Relaxed structures from a DFT study of Al(CH3)F adsorbed on Al-terminated γ-TiAl(110)

They can include metastable forms and reference structures, such as a clean host or a free molecule. Learned potentials proposed many of the starting structures, and made any amorphous part.

A slab (Al49CFH3Ti36), relaxed in rev-vdW-DF2 with the first 48 atoms held:
90
Lattice="12.1905 0 0 -4.0635 11.2331 0 0 0 25" pbc="T T F"
Al 0 1.404 6
Al 4.064 1.404 6
Al 8.127 1.404 6
Al 0 4.212 6
Al 4.064 4.212 6
Al 8.127 4.212 6
Al 0 7.021 6
Al 4.064 7.021 6
Al 8.127 7.021 6
Al 0 9.829 6
Al 4.064 9.829 6
Al 8.127 9.829 6
Ti 2.032 0 7.404
Ti 6.095 0 7.404
Ti 10.159 0 7.404
Ti 2.032 2.808 7.404
Ti 6.095 2.808 7.404
Ti 10.159 2.808 7.404
Ti -2.032 5.617 7.404
Ti 2.032 5.617 7.404
Ti 6.095 5.617 7.404
Ti -2.032 8.425 7.404
Ti 2.032 8.425 7.404
Ti 6.095 8.425 7.404
Al 0 1.404 8.808
Al 4.064 1.404 8.808
Al 8.127 1.404 8.808
Al 0 4.212 8.808
Al 4.064 4.212 8.808
Al 8.127 4.212 8.808
Al 0 7.021 8.808
Al 4.064 7.021 8.808
Al 8.127 7.021 8.808
Al 0 9.829 8.808
Al 4.064 9.829 8.808
Al 8.127 9.829 8.808
Ti 2.032 0 10.212
Ti 6.095 0 10.212
Ti 10.159 0 10.212
Ti 2.032 2.808 10.212
Ti 6.095 2.808 10.212
Ti 10.159 2.808 10.212
Ti -2.032 5.617 10.212
Ti 2.032 5.617 10.212
Ti 6.095 5.617 10.212
Ti -2.032 8.425 10.212
Ti 2.032 8.425 10.212
Ti 6.095 8.425 10.212
Al -0.001 1.413 11.641
Al 4.06 1.398 11.634
Al 8.13 1.405 11.632
Al -0.006 4.22 11.65
Al 4.067 4.198 11.626
Al 8.126 4.215 11.645
Al 0.002 7.012 11.637
Al 4.069 7.025 11.62
Al 8.128 7.023 11.633
Al -0.003 9.819 11.636
Al 4.066 9.836 11.629
Al 8.129 9.831 11.637
Ti 10.165 0.015 13.046
Ti 2.1 5.61 13.038
Ti 6.062 5.61 13.023
Ti 2.058 8.42 13.037
Ti 6.076 8.436 13.039
Ti 2.021 11.223 13.034
Ti 2.039 2.81 13.06
Ti 6.101 2.796 13.053
Ti 10.146 2.831 13.073
Ti 10.12 5.623 13.083
Ti -2.024 8.409 13.058
Ti -2.03 11.221 13.051
Al 8.11 1.381 14.349
Al 0.069 7.015 14.332
Al 8.059 7.042 14.336
Al 0.006 1.412 14.378
Al 4.068 1.392 14.364
Al 0.056 4.228 14.368
Al 4.087 4.198 14.374
Al 4.077 7.026 14.366
Al 0.012 9.812 14.365
Al 4.065 9.837 14.357
Al 8.115 9.825 14.364
Al 7.981 4.175 14.49
Al 10.05 5.505 15.756
F 8.614 4.37 16.236
C -1.519 6.07 17.534
H -0.702 6.807 17.496
H -1.162 5.202 18.111
H -2.353 6.518 18.099

A slab (Al49CFH3Ti36), relaxed in rev-vdW-DF2 with the first 48 atoms held:
90
Lattice="12.1905 0 0 -4.0635 11.2331 0 0 0 25" pbc="T T F"
Al 0 1.404 6
Al 4.064 1.404 6
Al 8.127 1.404 6
Al 0 4.212 6
Al 4.064 4.212 6
Al 8.127 4.212 6
Al 0 7.021 6
Al 4.064 7.021 6
Al 8.127 7.021 6
Al 0 9.829 6
Al 4.064 9.829 6
Al 8.127 9.829 6
Ti 2.032 0 7.404
Ti 6.095 0 7.404
Ti 10.159 0 7.404
Ti 2.032 2.808 7.404
Ti 6.095 2.808 7.404
Ti 10.159 2.808 7.404
Ti -2.032 5.617 7.404
Ti 2.032 5.617 7.404
Ti 6.095 5.617 7.404
Ti -2.032 8.425 7.404
Ti 2.032 8.425 7.404
Ti 6.095 8.425 7.404
Al 0 1.404 8.808
Al 4.064 1.404 8.808
Al 8.127 1.404 8.808
Al 0 4.212 8.808
Al 4.064 4.212 8.808
Al 8.127 4.212 8.808
Al 0 7.021 8.808
Al 4.064 7.021 8.808
Al 8.127 7.021 8.808
Al 0 9.829 8.808
Al 4.064 9.829 8.808
Al 8.127 9.829 8.808
Ti 2.032 0 10.212
Ti 6.095 0 10.212
Ti 10.159 0 10.212
Ti 2.032 2.808 10.212
Ti 6.095 2.808 10.212
Ti 10.159 2.808 10.212
Ti -2.032 5.617 10.212
Ti 2.032 5.617 10.212
Ti 6.095 5.617 10.212
Ti -2.032 8.425 10.212
Ti 2.032 8.425 10.212
Ti 6.095 8.425 10.212
Al 0.003 1.415 11.629
Al 4.065 1.4 11.636
Al 8.12 1.392 11.645
Al 0 4.221 11.634
Al 4.068 4.216 11.636
Al 8.124 4.201 11.635
Al 0.003 7.024 11.635
Al 4.069 7.027 11.635
Al 8.126 7.011 11.623
Al -0.005 9.825 11.646
Al 4.06 9.832 11.645
Al 8.131 9.838 11.623
Ti 2.021 0.009 13.045
Ti 10.192 0.007 13.047
Ti 2.028 2.834 13.035
Ti 10.163 2.811 13.046
Ti 2.054 5.636 13.046
Ti 6.105 5.612 13.043
Ti 10.14 5.617 13.049
Ti -2.077 8.427 13.034
Ti 6.142 8.428 13.03
Ti 6.09 2.784 13.054
Ti 2.027 8.431 13.078
Ti 2.003 11.197 13.108
Al 4.035 1.427 14.35
Al -0.047 7.026 14.332
Al 0.011 1.423 14.364
Al 8.14 1.39 14.371
Al -0.002 4.232 14.36
Al 4.072 4.226 14.365
Al 8.123 4.198 14.363
Al 4.123 7.033 14.357
Al 8.123 7.015 14.366
Al 4.158 9.832 14.359
Al 8.142 9.839 14.374
Al -0.169 9.853 14.517
Al 1.852 8.78 15.675
C 0.265 9.765 16.726
H -0.745 10.208 16.653
F 2.687 8.292 17.059
H 0.878 10.533 17.229
H 0.131 8.911 17.413
